Relaxed structures from a DFT study of Al on Ge's site next to interstitial H in Ge (Fd-3m); at the measured lattice

They can include metastable forms, forms that only their symmetry keeps from distorting, and reference structures, such as a clean host or a free molecule. Many lattices were held, and may come from another functional. Learned potentials proposed many of the starting structures, and made any amorphous part.

A supercell with the defect (1 Al, 215 Ge and 1 H atoms), relaxed in r2SCAN:
217
Lattice="-16.9712 0.0001 0 -0.0001 16.9732 0 0 0 -16.9735" pbc="T T T"
Ge -16.259 0.711 -16.263
Ge -10.606 0.708 -16.264
Ge -4.952 0.712 -16.263
Ge -13.435 3.537 -16.264
Ge -7.78 3.536 -16.264
Ge -2.122 3.537 -16.264
Ge -16.266 6.363 -16.267
Ge -10.607 6.364 -16.264
Ge -4.949 6.354 -16.256
Ge -13.431 9.192 -16.264
Ge -7.789 9.195 -16.256
Ge -2.138 9.187 -16.263
Ge -10.606 12.022 -16.264
Ge -4.957 12.007 -16.262
Ge -7.78 14.85 -16.267
Ge -13.432 14.856 -16.264
Ge -16.219 12.029 -16.218
Ge -2.114 14.899 -16.217
Ge -12.019 2.124 -14.852
Ge -6.366 2.125 -14.85
Ge -0.705 2.125 -14.852
Ge -14.848 4.953 -14.852
Ge -9.191 4.952 -14.852
Ge -12.018 7.778 -14.851
Ge -6.365 7.779 -14.854
Ge -0.709 7.778 -14.853
Ge -12.018 13.439 -14.852
Ge -6.366 13.436 -14.853
Ge -14.846 16.269 -14.85
Ge -9.191 16.267 -14.852
Ge -3.537 4.945 -14.845
Ge -14.82 10.605 -14.823
Ge -9.198 10.607 -14.846
Ge -3.534 10.61 -14.842
Ge -0.7 13.443 -14.836
Ge -3.539 16.296 -14.822
Ge -13.433 0.709 -13.435
Ge -7.78 0.707 -13.436
Ge -2.118 0.722 -13.421
Ge -16.262 3.536 -13.437
Ge -10.607 3.536 -13.436
Ge -4.952 3.535 -13.433
Ge -13.435 6.364 -13.436
Ge -7.779 6.364 -13.437
Ge -2.123 6.362 -13.435
Ge -16.265 9.191 -13.434
Ge -10.608 9.191 -13.433
Ge -4.954 9.19 -13.434
Ge -13.421 12.026 -13.421
Ge -7.782 12.02 -13.435
Ge -2.12 12.024 -13.429
Ge -16.258 14.857 -13.427
Ge -10.607 14.853 -13.437
Ge -4.953 14.851 -13.434
Ge -14.847 2.124 -12.023
Ge -9.192 2.123 -12.023
Ge -3.537 2.131 -12.019
Ge -0.705 4.95 -12.025
Ge -12.019 4.951 -12.023
Ge -6.365 4.953 -12.023
Ge -14.848 7.777 -12.023
Ge -9.191 7.778 -12.023
Ge -3.535 7.778 -12.022
Ge -12.012 10.606 -12.019
Ge -6.365 10.608 -12.022
Ge -0.704 10.607 -12.02
Ge -14.844 13.44 -12.017
Ge -9.193 13.439 -12.025
Ge -3.537 13.44 -12.02
Ge -12.019 16.268 -12.023
Ge -6.367 16.268 -12.023
Ge -0.704 16.271 -12.017
Ge -16.261 0.709 -10.604
Ge -10.607 0.708 -10.607
Ge -4.953 0.713 -10.614
Ge -13.435 3.536 -10.607
Ge -7.78 3.537 -10.608
Ge -2.12 3.533 -10.611
Ge -16.263 6.361 -10.609
Ge -10.606 6.363 -10.608
Ge -4.953 6.364 -10.607
Ge -13.429 9.191 -10.614
Ge -7.78 9.191 -10.607
Ge -2.123 9.191 -10.606
Ge -16.262 12.022 -10.607
Ge -10.61 12.023 -10.611
Ge -4.953 12.021 -10.606
Ge -13.434 14.853 -10.604
Ge -7.782 14.852 -10.609
Ge -2.122 14.854 -10.607
Ge -12.02 2.123 -9.195
Ge -6.366 2.122 -9.196
Ge -0.704 2.124 -9.194
Ge -3.537 4.94 -9.206
Ge -14.848 4.95 -9.195
Ge -9.191 4.952 -9.195
Ge -12.021 7.777 -9.197
Ge -6.361 7.782 -9.19
Ge -0.705 7.775 -9.198
Ge -14.838 10.607 -9.206
Ge -9.203 10.607 -9.206
Ge -3.538 10.606 -9.195
Ge -12.018 13.439 -9.194
Ge -6.369 13.439 -9.198
Ge -0.709 13.435 -9.195
Ge -14.847 16.268 -9.192
Ge -9.193 16.267 -9.195
Ge -3.537 16.278 -9.206
Ge -13.435 0.707 -7.778
Ge -7.781 0.707 -7.781
Ge -2.124 0.709 -7.782
Ge -16.263 3.535 -7.778
Ge -10.607 3.536 -7.78
Ge -4.954 3.534 -7.782
Ge -2.124 6.344 -7.798
Ge -13.435 6.362 -7.781
Ge -7.779 6.364 -7.779
Ge -16.249 9.192 -7.797
Ge -10.609 9.19 -7.782
Ge -4.95 9.194 -7.771
Ge -13.434 12.02 -7.782
Ge -7.8 12.02 -7.798
Ge -2.125 12.019 -7.78
Ge -16.266 14.849 -7.781
Ge -10.608 14.852 -7.778
Ge -4.952 14.866 -7.796
Ge -14.848 2.122 -6.366
Ge -9.193 2.122 -6.368
Ge -3.535 2.125 -6.368
Ge -12.021 4.95 -6.369
Ge -6.363 4.952 -6.367
Ge -0.704 4.951 -6.367
Ge -14.847 7.778 -6.369
Ge -9.192 7.781 -6.367
Ge -3.517 7.759 -6.387
Ge -12.018 10.609 -6.368
Ge -6.384 10.627 -6.387
Ge -0.696 10.591 -6.391
Ge -14.848 13.437 -6.37
Ge -9.193 13.44 -6.367
Ge -3.553 13.447 -6.39
Ge -12.021 16.267 -6.367
Ge -6.366 16.268 -6.369
Ge -0.707 16.267 -6.37
Ge -16.266 0.707 -4.951
Ge -10.612 0.71 -4.952
Ge -4.955 0.71 -4.954
Ge -13.431 3.53 -4.952
Ge -7.782 3.534 -4.953
Ge -2.123 3.537 -4.951
Ge -10.609 6.362 -4.953
Ge -4.953 6.369 -4.954
Ge -13.432 9.189 -4.954
Ge -7.775 9.191 -4.954
Ge -2.076 9.153 -4.991
Ge -16.258 12.001 -4.965
Ge -10.606 12.021 -4.951
Ge -4.99 12.065 -4.989
Ge -13.435 14.849 -4.951
Ge -2.144 14.858 -4.966
Ge -16.25 6.352 -4.948
Ge -7.791 14.865 -4.948
Al -3.746 10.394 -3.768
Ge -0.669 13.476 -3.583
Ge -12.023 2.119 -3.538
Ge -6.365 2.125 -3.537
Ge -0.705 2.126 -3.539
Ge -14.838 4.942 -3.537
Ge -9.21 4.933 -3.539
Ge -3.538 4.954 -3.541
Ge -6.4 7.743 -3.526
Ge -12.018 7.778 -3.537
Ge -0.695 7.762 -3.547
Ge -14.839 10.609 -3.536
Ge -9.19 10.606 -3.541
Ge -12.017 13.439 -3.539
Ge -6.381 13.448 -3.547
Ge -14.838 16.278 -3.539
Ge -9.201 16.277 -3.537
Ge -3.535 16.278 -3.536
H -2.938 11.228 -2.537
Ge -13.431 0.711 -2.118
Ge -7.781 0.709 -2.121
Ge -2.121 0.714 -2.119
Ge -16.263 3.536 -2.121
Ge -10.618 3.525 -2.12
Ge -4.952 3.538 -2.123
Ge -7.808 6.335 -2.122
Ge -13.433 6.363 -2.121
Ge -2.124 6.365 -2.123
Ge -5.001 9.143 -2.107
Ge -16.258 9.187 -2.133
Ge -10.605 9.192 -2.123
Ge -13.429 12.023 -2.12
Ge -7.778 12.019 -2.123
Ge -16.248 14.868 -2.122
Ge -10.606 14.852 -2.121
Ge -4.957 14.859 -2.132
Ge -1.904 12.242 -1.885
Ge -14.846 2.126 -0.707
Ge -9.192 2.123 -0.706
Ge -3.536 2.127 -0.706
Ge -6.366 4.95 -0.707
Ge -12.019 4.951 -0.706
Ge -0.708 4.952 -0.711
Ge -14.847 7.779 -0.707
Ge -9.193 7.778 -0.707
Ge -3.552 7.769 -0.709
Ge -12.016 10.607 -0.707
Ge -6.374 10.592 -0.709
Ge -14.841 13.44 -0.706
Ge -9.191 13.436 -0.711
Ge -12.017 16.269 -0.707
Ge -6.365 16.269 -0.706
Ge -0.704 16.276 -0.706
Ge -0.635 10.587 -0.633
Ge -3.556 13.513 -0.631
